Relaxed crystal structures

Dy2NiSn6 (Cmmm), relaxed in r2SCAN:
{"group": "Cmmm", "cell": {"a": 4.324, "b": 22.801, "c": 4.384}, "sites": [["Dy", "4i", 0, 0.1756, 0], ["Ni", "2c", 0.5, 0, 0.5], ["Sn", "4i", 0, 0.4319, 0], ["Sn", "4j", 0, 0.0689, 0.5], ["Sn", "4j", 0, 0.2935, 0.5]]}

Dy2NiGe6 (Cmce), relaxed in r2SCAN:
{"group": "Cmce", "cell": {"a": 8.027, "b": 7.909, "c": 21.268}, "sites": [["Dy", "16g", 0.2507, 0.3751, 0.0818], ["Ni", "8f", 0, 0.1245, 0.1426], ["Ge", "16g", 0.2695, 0.1244, 0.1919], ["Ge", "8f", 0, 0.1222, 0.4601], ["Ge", "8f", 0, 0.1276, 0.0333], ["Ge", "8f", 0, 0.3951, 0.1917], ["Ge", "8f", 0, 0.3536, 0.3084]]}

Lu2PtGe6 (Cmce), relaxed in r2SCAN:
{"group": "Cmce", "cell": {"a": 8.035, "b": 7.973, "c": 21.548}, "sites": [["Lu", "16g", 0.2521, 0.3756, 0.0799], ["Pt", "8f", 0, 0.127, 0.1396], ["Ge", "16g", 0.2772, 0.126, 0.1927], ["Ge", "8f", 0, 0.1176, 0.4553], ["Ge", "8f", 0, 0.1338, 0.0268], ["Ge", "8f", 0, 0.4043, 0.1932], ["Ge", "8f", 0, 0.3477, 0.3078]]}

Dy2NiSi6 (Cmce), relaxed in r2SCAN:
{"group": "Cmce", "cell": {"a": 7.756, "b": 7.649, "c": 20.915}, "sites": [["Dy", "16g", 0.2497, 0.3748, 0.0823], ["Ni", "8f", 0, 0.1237, 0.1431], ["Si", "16g", 0.2707, 0.124, 0.1936], ["Si", "8f", 0, 0.1253, 0.4665], ["Si", "8f", 0, 0.1242, 0.0329], ["Si", "8f", 0, 0.3954, 0.1935], ["Si", "8f", 0, 0.3521, 0.3066]]}

La2PdGe6 (Cmce), relaxed in r2SCAN:
{"group": "Cmce", "cell": {"a": 8.444, "b": 8.24, "c": 22.464}, "sites": [["La", "16g", 0.2501, 0.375, 0.0835], ["Pd", "8f", 0, 0.1246, 0.1473], ["Ge", "16g", 0.2789, 0.125, 0.1957], ["Ge", "8f", 0, 0.1232, 0.4657], ["Ge", "8f", 0, 0.1266, 0.0316], ["Ge", "8f", 0, 0.4054, 0.1956], ["Ge", "8f", 0, 0.3443, 0.3043]]}

Sc2NiGe6 (Cmce), relaxed in r2SCAN:
{"group": "Cmce", "cell": {"a": 7.811, "b": 7.764, "c": 20.68}, "sites": [["Sc", "16g", 0.2521, 0.3757, 0.0803], ["Ni", "8f", 0, 0.1265, 0.14], ["Ge", "16g", 0.2693, 0.1256, 0.1897], ["Ge", "8f", 0, 0.1186, 0.4549], ["Ge", "8f", 0, 0.1322, 0.0309], ["Ge", "8f", 0, 0.3958, 0.19], ["Ge", "8f", 0, 0.3553, 0.3111]]}

Sc2NiGe6 (Cmce), relaxed in BEEF-vdW:
{"group": "Cmce", "cell": {"a": 7.9, "b": 7.876, "c": 20.812}, "sites": [["Sc", "16g", 0.2531, 0.3759, 0.08], ["Ni", "8f", 0, 0.1275, 0.139], ["Ge", "16g", 0.2696, 0.1264, 0.1889], ["Ge", "8f", 0, 0.1164, 0.4521], ["Ge", "8f", 0, 0.1353, 0.0295], ["Ge", "8f", 0, 0.3966, 0.1893], ["Ge", "8f", 0, 0.356, 0.3118]]}

Dy2NiSn6 (Fm-3m), relaxed in r2SCAN:
{"group": "Fm-3m", "cell": {"a": 9.602}, "sites": [["Dy", "8c", 0.25, 0.25, 0.25], ["Ni", "4a", 0, 0, 0], ["Sn", "24e", 0.2623, 0, 0]]}

La2NiSn6 (Fm-3m), relaxed in r2SCAN:
{"group": "Fm-3m", "cell": {"a": 9.744}, "sites": [["La", "8c", 0.25, 0.25, 0.25], ["Ni", "4a", 0, 0, 0], ["Sn", "24e", 0.2641, 0, 0]]}

Sc2PdGe6 (Cmce), relaxed in BEEF-vdW:
{"group": "Cmce", "cell": {"a": 8.085, "b": 8.07, "c": 21.116}, "sites": [["Sc", "16g", 0.2529, 0.372, 0.0795], ["Pd", "8f", 0, 0.1257, 0.1381], ["Ge", "16g", 0.2778, 0.1237, 0.1901], ["Ge", "8f", 0, 0.1088, 0.4494], ["Ge", "8f", 0, 0.1409, 0.0232], ["Ge", "8f", 0, 0.4018, 0.1917], ["Ge", "8f", 0, 0.3452, 0.3115]]}
